Relaxed surfaces of N3Mo6Os7Pt2 (Cm)

Miller indices refer to the conventional cell with roughly a = 4.9 Å, b = 8.4 Å, c = 11.5 Å, beta = 90.0°. A slab's termination, or an adsorbate's site, needn't be the most stable one. Unless it was free, the lattice is the bulk crystal's, which may come from another functional.

A (001) slab (6 Mo, 3 N, 7 Os and 2 Pt atoms), relaxed in r2SCAN with the first 9 atoms held:
18
Lattice="4.8549 0 0 -2.4307 4.2027 0 0 0 23.8715" pbc="T T F"
Pt 0 0 6.023
Os 2.43 1.4 6.135
Os -0.005 2.805 6.135
Os 4.028 1.424 8.217
Os 1.6 2.773 8.21
Os -0.783 4.2 8.217
Mo 2.428 1.401 10.342
Mo -0.003 2.803 10.342
Mo 0 0 10.351
N 4.043 1.401 11.792
N 1.614 2.798 11.754
N -0.812 4.201 11.792
Mo 0.002 0.003 13.192
Mo 2.428 1.396 13.185
Mo -0.007 2.801 13.185
Os 4.04 1.401 15.226
Os -0.81 4.199 15.226
Pt 1.615 2.799 15.325

A (001) slab with N added as an adsorbate (18 Mo, 10 N, 21 Os and 6 Pt atoms), relaxed in r2SCAN with the first 27 atoms held:
55
Lattice="-0.0064 8.4053 0 -7.2792 -4.2027 0 0 0 23.8715" pbc="T T F"
Pt -5.664 -1.403 6.043
Pt -3.24 2.799 6.043
Pt -0.816 7.002 6.043
Os -3.234 -0.004 6.144
Os -5.67 1.401 6.144
Os -0.815 1.401 6.144
Os -5.665 4.198 6.144
Os -0.81 4.198 6.144
Os -3.246 5.604 6.144
Mo -7.278 -4.2 8.178
Mo -2.431 -1.402 8.184
Mo -4.853 0.003 8.178
Mo -7.282 1.396 8.184
Mo -2.427 1.396 8.184
Mo -4.862 2.801 8.184
Mo -0.007 2.801 8.184
Mo -2.429 4.205 8.178
Mo -4.858 5.599 8.184
N -5.665 -1.405 9.617
N -3.236 -0.001 9.578
N -5.666 1.401 9.578
N -0.811 1.401 9.578
N -3.241 2.798 9.617
N -5.667 4.202 9.578
N -0.812 4.202 9.578
N -3.242 5.603 9.578
N -0.817 7 9.617
Mo -4.857 -2.799 11.02
Mo -4.86 0 11.03
Mo -2.428 1.403 11.033
Mo -4.862 2.8 11.02
Mo -0.004 2.8 11.023
Mo -7.278 4.202 11.013
Mo -2.443 4.203 11.011
Mo -0.005 5.605 11.023
Mo -2.431 7.003 11.033
Os -3.224 -0.003 13.148
Os -5.635 4.199 13.087
Os -0.826 4.198 13.126
Os -5.692 -1.436 13.168
Os -5.693 1.428 13.161
Os -0.821 1.398 13.167
Os -3.276 2.782 13.171
Os -3.277 5.62 13.165
Os -0.822 7.001 13.173
Os -2.429 -1.395 15.246
Os -2.43 1.394 15.247
Os -0.056 2.864 15.222
Os -0.051 5.537 15.22
Os -4.794 -2.701 15.306
Os -4.804 2.696 15.308
Pt -2.383 4.203 15.338
Pt -4.89 -0.003 15.365
Pt -0.056 -0.002 15.424
N -5.447 4.202 16.271

A (001) slab with N added as an adsorbate (18 Mo, 10 N, 21 Os and 6 Pt atoms), relaxed in r2SCAN with the first 27 atoms held:
55
Lattice="-0.0064 8.4053 0 -7.2792 -4.2027 0 0 0 23.8715" pbc="T T F"
Pt -5.664 -1.403 6.043
Pt -3.24 2.799 6.043
Pt -0.816 7.002 6.043
Os -3.234 -0.004 6.144
Os -5.67 1.401 6.144
Os -0.815 1.401 6.144
Os -5.665 4.198 6.144
Os -0.81 4.198 6.144
Os -3.246 5.604 6.144
Mo -7.278 -4.2 8.178
Mo -2.431 -1.402 8.184
Mo -4.853 0.003 8.178
Mo -7.282 1.396 8.184
Mo -2.427 1.396 8.184
Mo -4.862 2.801 8.184
Mo -0.007 2.801 8.184
Mo -2.429 4.205 8.178
Mo -4.858 5.599 8.184
N -5.665 -1.405 9.617
N -3.236 -0.001 9.578
N -5.666 1.401 9.578
N -0.811 1.401 9.578
N -3.241 2.798 9.617
N -5.667 4.202 9.578
N -0.812 4.202 9.578
N -3.242 5.603 9.578
N -0.817 7 9.617
Mo -7.276 -4.198 11.019
Mo -4.849 -2.8 11.028
Mo -2.422 -1.397 11.027
Mo -4.859 -0.008 11.017
Mo -7.283 1.406 11.027
Mo -2.431 1.396 11.03
Mo -4.86 2.797 11.03
Mo -0.002 2.806 11.028
Mo -2.428 4.207 11.014
Os -5.683 -1.436 13.142
Os -0.811 1.414 13.13
Os -3.236 2.807 13.144
Os -5.656 4.208 13.13
Os -0.795 4.225 13.13
Os -3.23 5.63 13.13
Os -3.238 -0.013 13.16
Os -5.676 1.394 13.16
Os -0.811 7.01 13.196
Os -2.464 -1.409 15.231
Os -7.271 1.364 15.231
Os -2.476 1.43 15.217
Os -4.808 2.775 15.217
Pt -4.82 0.06 15.348
Os -0.152 2.813 15.335
Os -4.775 5.479 15.335
Pt -2.405 4.247 15.361
Pt -0.067 8.3 15.449
N -6.29 -2.488 16.316

A (001) slab with O added as an adsorbate (18 Mo, 9 N, 1 O, 21 Os and 6 Pt atoms), relaxed in r2SCAN with the first 27 atoms held:
55
Lattice="-0.0064 8.4053 0 -7.2792 -4.2027 0 0 0 23.8715" pbc="T T F"
Pt -5.664 -1.403 6.043
Pt -3.24 2.799 6.043
Pt -0.816 7.002 6.043
Os -3.234 -0.004 6.144
Os -5.67 1.401 6.144
Os -0.815 1.401 6.144
Os -5.665 4.198 6.144
Os -0.81 4.198 6.144
Os -3.246 5.604 6.144
Mo -7.278 -4.2 8.178
Mo -2.431 -1.402 8.184
Mo -4.853 0.003 8.178
Mo -7.282 1.396 8.184
Mo -2.427 1.396 8.184
Mo -4.862 2.801 8.184
Mo -0.007 2.801 8.184
Mo -2.429 4.205 8.178
Mo -4.858 5.599 8.184
N -5.665 -1.405 9.617
N -3.236 -0.001 9.578
N -5.666 1.401 9.578
N -0.811 1.401 9.578
N -3.241 2.798 9.617
N -5.667 4.202 9.578
N -0.812 4.202 9.578
N -3.242 5.603 9.578
N -0.817 7 9.617
Mo -4.858 -2.801 11.021
Mo -2.427 -1.402 11.03
Mo -4.863 -0.001 11.03
Mo -2.43 1.402 11.03
Mo -4.863 2.801 11.021
Mo -0.003 2.799 11.022
Mo -7.279 4.203 11.02
Mo -2.442 4.203 11.011
Mo -0.004 5.605 11.022
Os -3.226 -0.003 13.138
Os -5.617 4.198 13.107
Os -0.806 4.197 13.118
Os -5.686 -1.454 13.183
Os -5.688 1.444 13.176
Os -0.832 1.412 13.169
Os -3.28 2.774 13.168
Os -3.282 5.627 13.161
Os -0.836 6.985 13.174
Os -2.461 -1.391 15.248
Os -2.461 1.391 15.25
Os -0.052 2.847 15.222
Os -0.047 5.555 15.221
Os -4.76 -2.704 15.318
Pt -4.891 -0.002 15.345
Os -4.771 2.701 15.319
Pt -2.379 4.202 15.331
Pt -0.075 -0.005 15.362
O -5.375 4.204 16.441

A (001) slab with O added as an adsorbate (18 Mo, 9 N, 1 O, 21 Os and 6 Pt atoms), relaxed in r2SCAN with the first 27 atoms held:
55
Lattice="-0.0064 8.4053 0 -7.2792 -4.2027 0 0 0 23.8715" pbc="T T F"
Pt -4.855 0 6.023
Pt 0 0 6.023
Pt -2.431 4.202 6.023
Os -2.429 -1.398 6.135
Os -7.279 1.4 6.135
Os -2.425 1.4 6.135
Os -4.86 2.805 6.135
Os -0.005 2.805 6.135
Os -4.855 5.603 6.135
Os -5.68 -1.43 8.21
Os -3.208 -0.003 8.217
Os -5.682 1.424 8.217
Os -0.827 1.424 8.217
Os -3.255 2.773 8.21
Os -5.638 4.2 8.217
Os -0.783 4.2 8.217
Os -3.258 5.627 8.217
Os -0.831 6.976 8.21
Mo -2.427 -1.4 10.342
Mo -7.282 1.401 10.342
Mo -2.427 1.401 10.342
Mo -4.858 2.803 10.342
Mo -0.003 2.803 10.342
Mo -4.858 5.603 10.342
Mo -4.855 0 10.351
Mo 0 0 10.351
Mo -2.43 4.203 10.351
N -5.668 -1.41 11.742
N -3.245 2.791 11.749
N -3.234 -0.005 11.78
N -5.671 1.4 11.78
N -0.812 1.399 11.806
N -5.668 4.201 11.806
N -0.811 4.202 11.794
N -3.242 5.605 11.794
N -0.812 7.009 11.776
Mo -7.271 -4.188 13.186
Mo -2.429 -1.399 13.188
Mo -4.854 0.001 13.192
Mo -7.281 1.399 13.188
Mo -2.429 1.408 13.187
Mo -4.85 2.805 13.187
Mo -0.01 2.805 13.195
Mo -2.434 4.197 13.173
Mo -4.853 5.598 13.195
Os -3.275 0.002 15.225
Os -5.645 1.369 15.225
Os -0.825 4.206 15.225
Os -3.232 5.594 15.225
Pt -5.632 -1.347 15.324
Os -0.845 1.503 15.293
Pt -3.243 2.795 15.323
Os -5.561 4.223 15.293
Pt -0.836 6.967 15.329
O -7.148 -3.974 16.468

A (001) slab with O added as an adsorbate (18 Mo, 9 N, 1 O, 21 Os and 6 Pt atoms), relaxed in r2SCAN with the first 27 atoms held:
55
Lattice="-0.0064 8.4053 0 -7.2792 -4.2027 0 0 0 23.8715" pbc="T T F"
Pt -5.664 -1.403 6.043
Pt -3.24 2.799 6.043
Pt -0.816 7.002 6.043
Os -3.234 -0.004 6.144
Os -5.67 1.401 6.144
Os -0.815 1.401 6.144
Os -5.665 4.198 6.144
Os -0.81 4.198 6.144
Os -3.246 5.604 6.144
Mo -7.278 -4.2 8.178
Mo -2.431 -1.402 8.184
Mo -4.853 0.003 8.178
Mo -7.282 1.396 8.184
Mo -2.427 1.396 8.184
Mo -4.862 2.801 8.184
Mo -0.007 2.801 8.184
Mo -2.429 4.205 8.178
Mo -4.858 5.599 8.184
N -5.665 -1.405 9.617
N -3.236 -0.001 9.578
N -5.666 1.401 9.578
N -0.811 1.401 9.578
N -3.241 2.798 9.617
N -5.667 4.202 9.578
N -0.812 4.202 9.578
N -3.242 5.603 9.578
N -0.817 7 9.617
Mo -7.277 -4.199 11.015
Mo -4.853 -2.801 11.023
Mo -7.278 -1.399 11.028
Mo -4.853 -0.003 11.017
Mo -7.282 1.401 11.035
Mo -2.428 1.401 11.028
Mo -4.86 2.805 11.026
Mo -2.435 4.203 11.015
Mo -2.434 7.001 11.026
Os -3.223 -0.019 13.149
Os -0.807 1.418 13.149
Os -5.638 4.213 13.145
Os -3.272 5.62 13.148
Os -5.666 -1.44 13.156
Os -5.674 1.411 13.156
Os -3.262 2.795 13.155
Os -0.802 4.199 13.157
Os -0.825 6.989 13.163
Os -2.404 -1.381 15.229
Os -2.428 1.402 15.22
Os -4.856 2.777 15.231
Os -0.034 2.817 15.229
Os -0.006 5.6 15.219
Pt -4.855 0.066 15.34
Pt -2.379 4.174 15.34
Pt -0.061 8.371 15.339
Os -4.863 5.599 15.456
O -4.861 -2.781 17.169
